Relaxed structures: I41/amd ThCl4(101) on P63/mmc CaIn2P2(0001)

2 cells of ThCl4(101) on 7 of CaIn2P2(0001), with [1-1-1] along [1-100]; the film is strained by +4.3% and −1.7% in the plane and −0.3% along its normal. The learned potential PET-MAD placed the film on the substrate, for up to three pairs of terminations. DFT then relaxed up to 6 Å on each side of the interface, with the rest of the substrate held and the rest of the film rigid, and the same atoms of each slab alone.

The interface (21 Ca, 64 Cl, 42 In, 42 P and 16 Th atoms), relaxed in r2SCAN+rVV10:
185
Lattice="0 6.9899 0 -14.1246 -3.4949 0 0 0 60.48" pbc="T T F"
In -12.107 -2.331 6.836
In -10.089 1.164 6.836
In -6.054 1.164 6.836
In -2.018 1.164 6.836
In -8.072 4.659 6.836
In -4.036 4.659 6.836
In 0 4.659 6.836
P -10.088 -1.163 8.092
P -6.053 -1.163 8.092
P -12.106 2.332 8.092
P -8.07 2.332 8.092
P -4.035 2.332 8.092
P 0.001 2.332 8.092
P -2.017 5.827 8.092
Ca -14.123 -3.492 9.82
Ca -12.105 0.003 9.82
Ca -8.069 0.003 9.82
Ca -4.034 0.003 9.82
Ca -10.087 3.498 9.82
Ca -6.052 3.498 9.82
Ca -2.016 3.498 9.82
P -12.107 -2.33 11.638
P -10.089 1.165 11.638
P -6.053 1.165 11.638
P -2.018 1.165 11.638
P -8.071 4.66 11.638
P -4.036 4.66 11.638
P 0 4.66 11.638
In -10.089 -1.165 12.815
In -6.053 -1.165 12.815
In -12.107 2.33 12.815
In -8.071 2.33 12.815
In -4.036 2.33 12.815
In 0 2.33 12.815
In -2.018 5.825 12.815
In -10.089 -1.165 15.594
In -6.053 -1.165 15.594
In -12.107 2.33 15.594
In -8.071 2.33 15.594
In -4.036 2.33 15.594
In 0 2.33 15.594
In -2.018 5.825 15.594
P -12.107 -2.33 16.771
P -10.089 1.165 16.771
P -6.053 1.165 16.771
P -2.018 1.165 16.771
P -8.071 4.66 16.771
P -4.036 4.66 16.771
P 0 4.66 16.771
Ca -12.107 0 18.56
Ca -8.071 0 18.56
Ca -4.036 0 18.56
Ca 0 0 18.56
Ca -10.089 3.495 18.56
Ca -6.053 3.495 18.56
Ca -2.018 3.495 18.56
P -10.089 -1.165 20.349
P -6.053 -1.165 20.349
P -12.107 2.33 20.349
P -8.071 2.33 20.349
P -4.036 2.33 20.349
P 0 2.33 20.349
P -2.018 5.825 20.349
In -12.107 -2.33 21.526
In -10.089 1.165 21.526
In -6.053 1.165 21.526
In -2.018 1.165 21.526
In -8.071 4.66 21.526
In -4.036 4.66 21.526
In 0 4.66 21.526
In -12.107 -2.33 24.305
In -10.089 1.165 24.305
In -6.053 1.165 24.305
In -2.018 1.165 24.305
In -8.071 4.66 24.305
In -4.036 4.66 24.305
In 0 4.66 24.305
P -10.089 -1.165 25.482
P -6.053 -1.165 25.482
P -12.107 2.33 25.482
P -8.071 2.33 25.482
P -4.036 2.33 25.482
P 0 2.33 25.482
P -2.018 5.825 25.482
Ca -8.085 -0.009 27.221
Ca -10.119 3.48 27.236
Ca -0.008 6.95 27.233
Ca -12.108 -0.004 27.27
Ca -4.014 -0.007 27.265
Ca -5.992 3.477 27.254
Ca -2.084 3.505 27.283
P -2.012 1.122 28.861
P -8.121 4.638 28.957
P -12.062 -2.354 29.103
P -6.016 1.185 29.076
P -10.105 1.072 29.218
P -4.033 4.655 29.154
P -0.098 4.661 29.178
In -6.101 -1.182 29.924
In -0.065 2.249 29.906
In -8.051 2.321 29.981
In -12.168 2.294 30.218
In -10.049 -1.302 30.511
In -2.127 5.987 30.487
In -3.864 2.239 30.638
Cl -7.172 -0.598 32.369
Cl -0.369 1.457 32.472
Cl -7.766 2.918 32.552
Cl -11.142 3.004 32.936
Cl -3.927 4.609 33.105
Cl -0.122 4.755 33.416
Cl -11.643 -0.585 33.468
Th -9.187 -1.917 33.649
Th -1.98 -0.264 33.765
Cl -4.577 0.978 33.803
Th -11.835 1.596 35.235
Cl -9.282 0.354 35.398
Th -4.524 3.24 35.38
Cl -6.801 4.744 35.413
Cl -2.107 2.031 35.588
Cl -13.765 3.433 35.686
Cl -10.102 3.758 35.913
Cl -2.875 5.45 36.054
Cl -13.21 -0.321 36.607
Cl -6.143 1.394 36.654
Cl -11.483 1.853 38.14
Cl -4.42 3.6 38.14
Cl -7.645 -0.418 38.679
Cl -0.583 1.33 38.679
Cl -10.989 -1.916 39.045
Cl -3.927 -0.169 39.045
Cl -8.311 3.077 39.054
Cl -1.248 4.824 39.054
Th -12.946 0.003 39.477
Th -5.884 1.75 39.477
Th -8.67 -1.667 40.86
Th -1.608 0.08 40.86
Cl -10.622 0.26 41.293
Cl -3.56 2.007 41.293
Cl -13.306 2.246 41.283
Cl -6.244 3.993 41.283
Cl -13.97 -1.249 41.659
Cl -6.907 0.498 41.659
Cl -10.139 3.476 42.199
Cl -3.076 5.224 42.199
Cl -8.399 -1.322 43.74
Cl -1.337 0.425 43.74
Cl -11.624 1.65 44.279
Cl -4.561 3.397 44.279
Cl -7.905 1.899 44.645
Cl -0.843 3.646 44.645
Cl -12.289 -1.846 44.654
Cl -5.227 -0.098 44.654
Th -9.863 3.818 45.078
Th -2.8 5.565 45.078
Th -12.649 0.4 46.46
Th -5.587 2.148 46.46
Cl -10.223 -0.929 46.883
Cl -3.16 0.818 46.883
Cl -7.538 4.075 46.893
Cl -0.476 5.822 46.893
Cl -10.886 2.566 47.259
Cl -3.824 4.313 47.259
Cl -14.117 -1.446 47.799
Cl -7.055 0.301 47.799
Cl -12.407 0.705 49.359
Cl -5.345 2.452 49.359
Cl -8.515 -1.523 49.788
Cl -1.453 0.225 49.788
Cl -9.269 1.869 50.183
Cl -2.207 3.617 50.183
Cl -12.005 3.897 50.21
Cl -4.942 5.644 50.21
Th -13.899 -1.123 50.726
Th -6.837 0.625 50.726
Th -9.679 4.142 51.848
Th -2.616 5.89 51.848
Cl -7.186 2.896 52.423
Cl -0.124 4.644 52.423
Cl -11.594 -0.858 52.464
Cl -4.532 0.889 52.464
Cl -8.046 -0.713 52.904
Cl -0.984 1.034 52.904
Cl -10.672 2.747 53.738
Cl -3.61 4.494 53.738

The strained slab of I41/amd ThCl4(101) alone (64 Cl and 16 Th atoms), relaxed in r2SCAN+rVV10:
80
Lattice="0 6.9899 0 -14.1246 -3.4949 0 0 0 34.56" pbc="T T F"
Cl -7.949 -0.693 6.511
Cl -0.885 1.053 6.511
Cl -10.555 2.742 7.352
Cl -3.491 4.489 7.352
Cl -14.05 1.161 7.788
Cl -6.987 2.909 7.786
Cl -11.404 -0.87 7.851
Cl -4.341 0.878 7.85
Th -8.912 -2.111 8.395
Th -1.85 -0.363 8.395
Th -11.755 1.41 9.518
Th -4.693 3.158 9.517
Cl -9.326 0.165 10.071
Cl -2.264 1.913 10.071
Cl -13.655 3.373 10.054
Cl -6.594 5.12 10.053
Cl -10.084 3.577 10.463
Cl -3.023 5.326 10.462
Cl -13.252 -0.401 10.901
Cl -6.19 1.346 10.9
Cl -11.541 1.741 12.458
Cl -4.479 3.488 12.458
Cl -7.703 -0.53 12.996
Cl -0.641 1.218 12.996
Cl -11.047 -2.029 13.362
Cl -3.985 -0.281 13.362
Cl -8.369 2.964 13.371
Cl -1.307 4.712 13.371
Th -13.005 -0.109 13.795
Th -5.942 1.638 13.795
Th -8.729 -1.78 15.178
Th -1.666 -0.032 15.178
Cl -10.68 0.148 15.611
Cl -3.618 1.895 15.611
Cl -13.364 2.133 15.601
Cl -6.302 3.881 15.601
Cl -14.028 -1.362 15.977
Cl -6.966 0.386 15.977
Cl -10.197 3.364 16.517
Cl -3.135 5.111 16.517
Cl -8.457 -1.434 18.058
Cl -1.395 0.313 18.058
Cl -11.682 1.538 18.596
Cl -4.62 3.285 18.596
Cl -12.348 -1.958 18.971
Cl -5.285 -0.211 18.971
Cl -7.964 1.786 18.962
Cl -0.901 3.534 18.962
Th -9.921 3.705 19.395
Th -2.859 5.453 19.395
Th -12.707 0.288 20.778
Th -5.645 2.035 20.778
Cl -10.281 -1.042 21.201
Cl -3.219 0.706 21.201
Cl -7.597 3.963 21.21
Cl -0.534 5.71 21.21
Cl -10.944 2.453 21.577
Cl -3.882 4.201 21.577
Cl -7.113 0.189 22.117
Cl -0.051 1.936 22.117
Cl -12.466 0.593 23.677
Cl -5.403 2.34 23.677
Cl -8.574 -1.635 24.106
Cl -1.512 0.112 24.106
Cl -9.327 1.757 24.501
Cl -2.265 3.504 24.501
Cl -12.063 3.784 24.528
Cl -5.001 5.532 24.528
Th -13.957 -1.235 25.043
Th -6.895 0.512 25.043
Th -9.737 4.03 26.165
Th -2.675 5.777 26.165
Cl -7.245 2.784 26.74
Cl -0.182 4.531 26.74
Cl -11.652 -0.97 26.781
Cl -4.59 0.777 26.781
Cl -8.104 -0.826 27.222
Cl -1.042 0.922 27.222
Cl -10.731 2.634 28.056
Cl -3.668 4.382 28.056
